Relaxed structures: Pm-3m KMgF3(100) on P42/nmc HfO2(001)

4 cells of KMgF3(100) on 5 of HfO2(001), with [001] along [120]; the film is strained by +0.9% and +0.9% in the plane and −0.3% along its normal. The learned potential PET-MAD placed the film on the substrate, for up to three pairs of terminations. DFT then relaxed up to 6 Å on each side of the interface, with the rest of the substrate held and the rest of the film rigid, and the same atoms of each slab alone.

The interface (60 F, 35 Hf, 20 K, 20 Mg and 70 O atoms), relaxed in r2SCAN+rVV10:
205
Lattice="3.5642 7.1284 0 -7.1284 3.5642 0 0 0 50.4" pbc="T T F"
O -5.373 3.572 6.543
O -1.809 3.572 6.543
O 1.755 3.572 6.543
O -1.809 7.136 6.543
O 1.755 7.136 6.543
Hf -1.805 1.789 7.487
Hf -5.369 5.354 7.487
Hf -1.805 5.354 7.487
Hf 1.76 5.354 7.487
Hf -1.805 8.918 7.487
O -0.022 1.791 8.42
O -3.586 5.355 8.42
O -0.022 5.355 8.42
O -3.586 8.92 8.42
O -0.022 8.92 8.42
O -5.367 3.571 9.152
O -1.803 3.571 9.152
O 1.761 3.571 9.152
O -1.803 7.135 9.152
O 1.761 7.135 9.152
Hf -3.588 3.565 10.125
Hf -0.024 3.565 10.125
Hf -3.588 7.129 10.125
Hf -0.024 7.129 10.125
Hf 3.541 7.129 10.125
O -0.004 1.783 11.124
O -3.569 5.347 11.124
O -0.004 5.347 11.124
O -3.569 8.911 11.124
O -0.004 8.911 11.124
O -5.345 3.564 11.721
O -1.78 3.564 11.721
O -5.345 7.129 11.721
O -1.78 7.129 11.721
O 1.784 7.129 11.721
Hf -1.782 1.782 12.735
Hf -5.346 5.346 12.735
Hf -1.782 5.346 12.735
Hf 1.782 5.346 12.735
Hf -1.782 8.911 12.735
O -3.564 1.782 13.773
O 0 1.782 13.773
O -3.564 5.346 13.773
O 0 5.346 13.773
O -3.564 8.911 13.773
O -5.346 3.564 14.273
O -1.782 3.564 14.273
O 1.782 3.564 14.273
O -1.782 7.128 14.273
O 1.782 7.128 14.273
Hf 0 0 15.311
Hf -3.564 3.564 15.311
Hf 0 3.564 15.311
Hf -3.564 7.128 15.311
Hf 0 7.128 15.311
O -3.564 1.782 16.349
O 0 1.782 16.349
O -3.564 5.346 16.349
O 0 5.346 16.349
O -3.564 8.911 16.349
O -5.346 3.564 16.849
O -1.782 3.564 16.849
O 1.782 3.564 16.849
O -1.782 7.128 16.849
O 1.782 7.128 16.849
Hf -1.782 1.782 17.887
Hf -5.346 5.346 17.887
Hf -1.782 5.346 17.887
Hf 1.782 5.346 17.887
Hf -1.782 8.911 17.887
O 0.007 1.783 18.938
O -3.566 5.167 18.865
O 0.009 5.328 18.907
O -0.006 8.83 18.862
O -3.57 8.899 18.974
O -5.308 7.089 19.447
O 1.794 7.113 19.37
O -5.375 3.535 19.539
O -1.766 3.498 19.498
O -1.852 7.065 19.475
Hf 0.006 7.149 20.386
Hf -0.052 0.036 20.481
Hf 0.044 3.509 20.481
Hf -3.546 3.639 20.497
Hf -3.565 7.303 20.594
O -0.326 8.929 21.315
O -0.138 5.338 21.449
O -3.574 5.428 21.461
O 0.009 1.76 21.557
O -3.521 9.066 21.662
O 1.583 7.215 21.856
O 1.765 3.68 21.994
O -1.911 3.423 22.173
O -1.949 7.163 22.216
O -5.261 3.744 22.389
Hf -1.855 5.285 22.968
Hf -1.547 8.992 22.985
Hf 1.439 5.485 23.079
Hf -1.558 1.569 23.224
Hf -5.21 5.592 23.183
O 0.142 8.775 24.011
O -3.466 5.219 24.133
O -0.237 5.468 24.061
O 0.171 2.177 24.159
O 2.33 6.886 24.225
F -5.03 7.628 24.473
F -2.441 8.978 24.833
Mg 0.375 2.883 26.056
F -1.336 3.871 26.077
Mg -3.114 4.895 26.105
Mg 2.302 6.852 26.137
Mg -1.006 8.36 26.071
F -2.103 6.668 26.195
F -4.011 3.108 26.298
F -4.934 5.748 26.307
F 0.577 7.429 26.53
F -0.354 1.237 26.673
F 2.46 6.191 27.937
F 0.555 3.334 28.025
K -2.206 2.305 28.136
F -3.011 4.861 28.122
K -0.473 5.715 28.104
K -3.864 7.371 28.112
F -1.393 8.478 28.062
K -5.614 3.952 28.175
F -0.368 1.272 29.933
F 0.551 7.507 29.941
Mg 0.531 3.084 30.02
Mg 2.329 6.586 30.003
Mg -1.253 8.407 30.039
F -3.914 3.056 30.084
F -1.256 3.947 30.084
Mg -3.03 4.845 30.08
F 1.422 4.847 30.109
F -4.826 5.731 30.05
F -2.132 6.623 30.079
F -3.022 9.305 30.102
K -2.138 2.167 32.019
F 0.535 3.058 32.019
K -5.702 3.949 32.019
F -3.029 4.84 32.019
K -0.356 5.731 32.019
F 2.317 6.623 32.019
K -3.92 7.514 32.019
F -1.247 8.405 32.019
F -0.356 1.276 33.989
F -3.92 3.058 33.989
Mg 0.535 3.058 33.989
F -1.247 3.949 33.989
Mg -3.029 4.84 33.989
F 1.426 4.84 33.989
F -4.811 5.731 33.989
F -2.138 6.623 33.989
Mg 2.317 6.623 33.989
F 0.535 7.514 33.989
Mg -1.247 8.405 33.989
F -3.029 9.296 33.989
K -2.138 2.167 35.959
F 0.535 3.058 35.959
K -5.702 3.949 35.959
F -3.029 4.84 35.959
K -0.356 5.731 35.959
F 2.317 6.623 35.959
K -3.92 7.514 35.959
F -1.247 8.405 35.959
F -0.356 1.276 37.928
F -3.92 3.058 37.928
Mg 0.535 3.058 37.928
F -1.247 3.949 37.928
Mg -3.029 4.84 37.928
F 1.426 4.84 37.928
F -4.811 5.731 37.928
F -2.138 6.623 37.928
Mg 2.317 6.623 37.928
F 0.535 7.514 37.928
Mg -1.247 8.405 37.928
F -3.029 9.296 37.928
K -2.142 2.166 39.891
F 0.533 3.06 39.905
K -5.706 3.948 39.891
F -3.031 4.842 39.905
K -0.36 5.73 39.891
F 2.315 6.624 39.905
K -3.924 7.512 39.891
F -1.249 8.406 39.905
F -0.357 1.278 41.87
F -3.921 3.06 41.87
Mg 0.532 3.06 41.889
F -1.248 3.952 41.873
Mg -3.032 4.842 41.889
F 1.425 4.842 41.87
F -4.813 5.734 41.873
F -2.139 6.624 41.87
Mg 2.314 6.624 41.889
F 0.534 7.516 41.873
Mg -1.25 8.406 41.889
F -3.031 9.298 41.873
K -2.14 2.17 43.773
K -5.704 3.952 43.773
K -0.358 5.735 43.773
K -3.922 7.517 43.773
F 0.531 3.062 43.858
F -3.033 4.844 43.858
F 2.313 6.626 43.858
F -1.251 8.408 43.858

The strained slab of Pm-3m KMgF3(100) alone (60 F, 20 K and 20 Mg atoms), relaxed in r2SCAN+rVV10:
100
Lattice="3.5642 7.1284 0 -7.1284 3.5642 0 0 0 32" pbc="T T F"
F -0.357 1.28 7.089
F -3.922 3.062 7.09
F -1.247 3.952 7.09
F 1.424 4.844 7.09
F -4.811 5.734 7.089
F -2.14 6.627 7.087
F 0.536 7.517 7.087
F -3.029 9.299 7.087
Mg 0.538 3.064 7.199
Mg -3.03 4.843 7.199
Mg 2.317 6.626 7.199
Mg -1.247 8.408 7.198
K -2.132 2.173 9.065
F 0.536 3.06 9.131
K -5.702 3.952 9.072
F -3.027 4.843 9.131
K -0.359 5.735 9.076
F 2.317 6.624 9.131
K -3.919 7.519 9.07
F -1.248 8.408 9.129
F -0.354 1.276 11.096
F -3.92 3.06 11.097
Mg 0.537 3.059 11.105
F -1.245 3.949 11.095
Mg -3.027 4.841 11.103
F 1.427 4.841 11.097
F -4.809 5.732 11.095
F -2.136 6.624 11.096
Mg 2.32 6.623 11.105
F 0.537 7.515 11.094
Mg -1.244 8.406 11.104
F -3.026 9.295 11.094
K -2.135 2.168 13.074
F 0.538 3.059 13.074
K -5.699 3.95 13.074
F -3.026 4.841 13.074
K -0.353 5.732 13.074
F 2.32 6.624 13.074
K -3.917 7.515 13.074
F -1.244 8.406 13.074
F -0.353 1.277 15.044
F -3.917 3.059 15.044
Mg 0.538 3.059 15.044
F -1.244 3.95 15.044
Mg -3.026 4.841 15.044
F 1.429 4.841 15.044
F -4.808 5.732 15.044
F -2.135 6.624 15.044
Mg 2.32 6.624 15.044
F 0.538 7.515 15.044
Mg -1.244 8.406 15.044
F -3.026 9.297 15.044
K -2.135 2.168 17.014
F 0.538 3.059 17.014
K -5.699 3.95 17.014
F -3.026 4.841 17.014
K -0.353 5.732 17.014
F 2.32 6.624 17.014
K -3.917 7.515 17.014
F -1.244 8.406 17.014
F -0.353 1.277 18.983
F -3.917 3.059 18.983
Mg 0.538 3.059 18.983
F -1.244 3.95 18.983
Mg -3.026 4.841 18.983
F 1.429 4.841 18.983
F -4.808 5.732 18.983
F -2.135 6.624 18.983
Mg 2.32 6.624 18.983
F 0.538 7.515 18.983
Mg -1.244 8.406 18.983
F -3.026 9.297 18.983
K -2.139 2.167 20.946
K -5.703 3.949 20.946
K -0.357 5.731 20.946
K -3.921 7.513 20.946
F 0.536 3.061 20.96
F -3.028 4.843 20.96
F 2.318 6.625 20.96
F -1.246 8.407 20.96
F -0.354 1.279 22.925
F -3.918 3.061 22.925
Mg 0.535 3.061 22.944
F -1.246 3.953 22.928
Mg -3.029 4.843 22.944
F 1.428 4.843 22.925
F -4.81 5.735 22.928
F -2.136 6.625 22.925
Mg 2.317 6.625 22.944
F 0.536 7.517 22.928
Mg -1.247 8.408 22.944
F -3.028 9.299 22.928
K -2.137 2.171 24.828
K -5.701 3.954 24.828
K -0.355 5.736 24.828
K -3.919 7.518 24.828
F 0.534 3.063 24.913
F -3.03 4.845 24.913
F 2.316 6.627 24.913
F -1.248 8.409 24.913

The interface (60 F, 35 Hf, 20 K, 20 Mg and 70 O atoms), relaxed in r2SCAN+rVV10:
205
Lattice="3.5642 7.1284 0 -7.1284 3.5642 0 0 0 51.2" pbc="T T F"
O -5.373 3.572 6.614
O -1.809 3.572 6.614
O 1.755 3.572 6.614
O -1.809 7.136 6.614
O 1.755 7.136 6.614
Hf -1.805 1.789 7.559
Hf -5.369 5.354 7.559
Hf -1.805 5.354 7.559
Hf 1.76 5.354 7.559
Hf -1.805 8.918 7.559
O -0.022 1.791 8.492
O -3.586 5.355 8.492
O -0.022 5.355 8.492
O -3.586 8.92 8.492
O -0.022 8.92 8.492
O -5.367 3.571 9.223
O -1.803 3.571 9.223
O 1.761 3.571 9.223
O -1.803 7.135 9.223
O 1.761 7.135 9.223
Hf -3.588 3.565 10.197
Hf -0.024 3.565 10.197
Hf -3.588 7.129 10.197
Hf -0.024 7.129 10.197
Hf 3.541 7.129 10.197
O -0.004 1.783 11.195
O -3.569 5.347 11.195
O -0.004 5.347 11.195
O -3.569 8.911 11.195
O -0.004 8.911 11.195
O -5.345 3.564 11.793
O -1.78 3.564 11.793
O -5.345 7.129 11.793
O -1.78 7.129 11.793
O 1.784 7.129 11.793
Hf -1.782 1.782 12.806
Hf -5.346 5.346 12.806
Hf -1.782 5.346 12.806
Hf 1.782 5.346 12.806
Hf -1.782 8.911 12.806
O -3.564 1.782 13.845
O 0 1.782 13.845
O -3.564 5.346 13.845
O 0 5.346 13.845
O -3.564 8.911 13.845
O -5.346 3.564 14.344
O -1.782 3.564 14.344
O 1.782 3.564 14.344
O -1.782 7.128 14.344
O 1.782 7.128 14.344
Hf 0 0 15.383
Hf -3.564 3.564 15.383
Hf 0 3.564 15.383
Hf -3.564 7.128 15.383
Hf 0 7.128 15.383
O -3.564 1.782 16.421
O 0 1.782 16.421
O -3.564 5.346 16.421
O 0 5.346 16.421
O -3.564 8.911 16.421
O -5.346 3.564 16.921
O -1.782 3.564 16.921
O 1.782 3.564 16.921
O -1.782 7.128 16.921
O 1.782 7.128 16.921
Hf -1.782 1.782 17.959
Hf -5.346 5.346 17.959
Hf -1.782 5.346 17.959
Hf 1.782 5.346 17.959
Hf -1.782 8.911 17.959
O -3.563 1.791 18.975
O -0.002 1.788 18.97
O -3.563 5.348 18.967
O 0 5.344 18.971
O -3.564 8.911 18.972
O -5.352 3.564 19.56
O -1.787 3.563 19.571
O 1.777 3.566 19.561
O -1.784 7.135 19.564
O 1.775 7.131 19.565
Hf -3.568 3.542 20.566
Hf 0.001 3.566 20.566
Hf -3.565 7.145 20.565
Hf 0 7.128 20.566
Hf -3.565 10.676 20.565
O -0.05 1.773 21.535
O -3.631 5.344 21.526
O -0.09 5.352 21.533
O -3.66 8.914 21.53
O -0.078 8.897 21.543
O -5.405 3.531 22.251
O -1.851 3.543 22.282
O 1.708 3.587 22.254
O 1.727 7.123 22.284
O -1.891 7.15 22.275
Hf -5.362 5.339 23.135
Hf -1.752 1.768 23.227
Hf 1.716 5.348 23.228
Hf -1.859 5.353 23.178
Hf -1.777 8.91 23.237
O 0.04 1.838 24.134
O -3.637 5.279 24.13
O -0.105 5.411 24.12
O 0.019 8.838 24.144
O -3.609 8.927 24.132
F -1.129 1.067 26.673
F -4.669 2.919 26.675
F 0.908 4.627 26.695
F -2.685 6.493 26.692
K -1.912 3.788 26.803
K -5.459 5.562 26.808
K -0.108 7.33 26.75
K -3.669 9.123 26.863
F -0.124 2.883 28.648
Mg -1.033 1.106 28.651
F -2.804 2.018 28.669
Mg -4.585 2.899 28.652
F -6.367 3.802 28.69
F -3.668 4.675 28.653
Mg 0.799 4.657 28.659
F -0.985 5.541 28.668
F 1.662 6.449 28.714
Mg -2.758 6.455 28.659
F -4.548 7.323 28.713
F -1.883 8.241 28.714
F -1.014 1.121 30.642
F -4.569 2.907 30.642
F 0.777 4.654 30.645
F -2.768 6.438 30.645
K -1.894 3.78 30.661
K -5.459 5.561 30.662
K -0.111 7.345 30.66
K -3.675 9.128 30.668
Mg -1.003 1.107 32.622
F -2.785 1.998 32.622
Mg -4.567 2.889 32.622
F -0.112 2.889 32.622
F -6.349 3.78 32.622
F -3.676 4.671 32.622
Mg 0.78 4.671 32.622
F -1.003 5.562 32.622
Mg -2.785 6.454 32.622
F 1.671 6.454 32.622
F -4.567 7.345 32.622
F -1.894 8.236 32.622
F -1.003 1.107 34.592
F -4.567 2.889 34.592
K -1.894 3.78 34.592
F 0.78 4.671 34.592
K -5.458 5.562 34.592
F -2.785 6.454 34.592
K -0.112 7.345 34.592
K -3.676 9.127 34.592
Mg -1.003 1.107 36.562
F -2.785 1.998 36.562
Mg -4.567 2.889 36.562
F -0.112 2.889 36.562
F -6.349 3.78 36.562
F -3.676 4.671 36.562
Mg 0.78 4.671 36.562
F -1.003 5.562 36.562
Mg -2.785 6.454 36.562
F 1.671 6.454 36.562
F -4.567 7.345 36.562
F -1.894 8.236 36.562
F -1.003 1.107 38.531
F -4.567 2.889 38.531
K -1.894 3.78 38.531
F 0.78 4.671 38.531
K -5.458 5.562 38.531
F -2.785 6.454 38.531
K -0.112 7.345 38.531
K -3.676 9.127 38.531
Mg -1.002 1.109 40.501
F -2.786 1.998 40.512
Mg -4.567 2.891 40.501
F -0.114 2.89 40.51
F -6.35 3.78 40.512
F -3.678 4.673 40.51
Mg 0.78 4.673 40.501
F -1.004 5.562 40.512
Mg -2.785 6.455 40.501
F 1.668 6.455 40.51
F -4.568 7.345 40.512
F -1.896 8.237 40.51
F -1.005 1.109 42.475
F -4.57 2.891 42.475
K -1.897 3.783 42.535
F 0.777 4.673 42.475
K -5.461 5.565 42.535
F -2.787 6.455 42.475
K -0.115 7.347 42.535
K -3.679 9.129 42.535
Mg -1.006 1.112 44.406
Mg -4.57 2.894 44.406
Mg 0.776 4.676 44.406
Mg -2.788 6.458 44.406
F -2.79 1.999 44.518
F -0.116 2.894 44.515
F -6.354 3.781 44.518
F -3.68 4.676 44.515
F -1.008 5.564 44.518
F 1.666 6.458 44.515
F -4.572 7.346 44.518
F -1.898 8.24 44.515

The strained slab of Pm-3m KMgF3(100) alone (60 F, 20 K and 20 Mg atoms), relaxed in r2SCAN+rVV10:
100
Lattice="3.5642 7.1284 0 -7.1284 3.5642 0 0 0 32" pbc="T T F"
F -0.998 1.114 7.089
F -4.562 2.896 7.089
F 0.784 4.678 7.089
F -2.78 6.461 7.089
K -1.889 3.788 7.174
K -5.453 5.57 7.174
K -0.107 7.352 7.174
K -3.671 9.134 7.174
Mg -0.998 1.114 9.052
F -2.78 2.005 9.076
Mg -4.562 2.896 9.052
F -0.107 2.896 9.077
F -6.344 3.787 9.076
F -3.671 4.678 9.077
Mg 0.784 4.678 9.052
F -0.998 5.569 9.076
Mg -2.78 6.46 9.052
F 1.675 6.46 9.077
F -4.562 7.351 9.076
F -1.889 8.242 9.077
F -0.997 1.114 11.04
F -4.561 2.896 11.04
F 0.785 4.678 11.04
F -2.779 6.46 11.04
K -1.888 3.787 11.053
K -5.452 5.569 11.053
K -0.106 7.351 11.053
K -3.67 9.133 11.053
Mg -0.996 1.113 13.018
F -2.778 2.004 13.018
Mg -4.56 2.895 13.018
F -0.105 2.895 13.018
F -6.343 3.786 13.018
F -3.669 4.677 13.018
Mg 0.786 4.677 13.018
F -0.996 5.568 13.018
Mg -2.778 6.459 13.018
F 1.677 6.459 13.018
F -4.56 7.35 13.018
F -1.887 8.242 13.018
F -0.996 1.113 14.987
F -4.56 2.895 14.987
K -1.887 3.786 14.987
F 0.786 4.677 14.987
K -5.452 5.568 14.987
F -2.778 6.459 14.987
K -0.105 7.35 14.987
K -3.669 9.133 14.987
Mg -0.996 1.113 16.957
F -2.778 2.004 16.957
Mg -4.56 2.895 16.957
F -0.105 2.895 16.957
F -6.343 3.786 16.957
F -3.669 4.677 16.957
Mg 0.786 4.677 16.957
F -0.996 5.568 16.957
Mg -2.778 6.459 16.957
F 1.677 6.459 16.957
F -4.56 7.35 16.957
F -1.887 8.242 16.957
F -0.996 1.113 18.927
F -4.56 2.895 18.927
K -1.887 3.786 18.927
F 0.786 4.677 18.927
K -5.452 5.568 18.927
F -2.778 6.459 18.927
K -0.105 7.35 18.927
K -3.669 9.133 18.927
Mg -0.996 1.115 20.897
F -2.78 2.004 20.907
Mg -4.56 2.897 20.897
F -0.107 2.896 20.905
F -6.344 3.786 20.907
F -3.672 4.678 20.905
Mg 0.786 4.679 20.897
F -0.998 5.568 20.907
Mg -2.778 6.461 20.897
F 1.675 6.46 20.905
F -4.562 7.35 20.907
F -1.89 8.243 20.905
F -0.999 1.114 22.87
F -4.563 2.897 22.87
K -1.891 3.788 22.93
F 0.783 4.679 22.87
K -5.455 5.571 22.93
F -2.781 6.461 22.87
K -0.109 7.353 22.93
K -3.673 9.135 22.93
Mg -1 1.118 24.802
Mg -4.564 2.9 24.802
Mg 0.783 4.682 24.802
Mg -2.782 6.464 24.802
F -2.784 2.005 24.913
F -0.109 2.9 24.911
F -6.348 3.787 24.913
F -3.674 4.682 24.911
F -1.001 5.569 24.913
F 1.673 6.464 24.911
F -4.566 7.351 24.913
F -1.891 8.246 24.911
